Relaxed surfaces of SbSc2Te (P4/mmm)

Miller indices refer to the conventional cell with roughly a = 4.1 Å, c = 5.9 Å. A slab's termination, or an adsorbate's site, needn't be the most stable one. Unless it was free, the lattice is the bulk crystal's, which may come from another functional.

A (001) slab (3 Sb, 6 Sc and 3 Te atoms), relaxed in r2SCAN+rVV10 with the first 4 atoms held:
12
Lattice="4.1409 0 0 0 4.1409 0 0 0 29.5316" pbc="T T F"
Sb 0 0 13.303
Sc 2.07 2.07 13.303
Sc 0 0 16.229
Te 2.07 2.07 16.229
Sb 0 0 7.325
Sc 2.07 2.07 7.575
Sc 0 0 10.326
Te 2.07 2.07 10.406
Sb 0 0 19.078
Sc 2.07 2.07 19.285
Sc 0 0 21.834
Te 2.07 2.07 22.341

A (110) slab (5 Sb, 10 Sc and 5 Te atoms), relaxed in r2SCAN+rVV10:
20
Lattice="5.8527 0 0 0 5.8561 0 0 0 26.6122" pbc="T T F"
Te 2.926 0 7.215
Sb 0 2.928 7.265
Sc 0 0 7.636
Sc 2.926 2.928 7.623
Sc 2.926 0 10.21
Sc 0 2.928 10.301
Sb 0 0 10.424
Te 2.926 2.928 10.43
Sc 0 0 13.306
Te 2.926 0 13.306
Sb 0 2.928 13.306
Sc 2.926 2.928 13.306
Sb 0 0 16.188
Te 2.926 2.928 16.182
Sc 0 2.928 16.311
Sc 2.926 0 16.402
Sc 0 0 18.976
Sc 2.926 2.928 18.989
Sb 0 2.928 19.347
Te 2.926 0 19.397
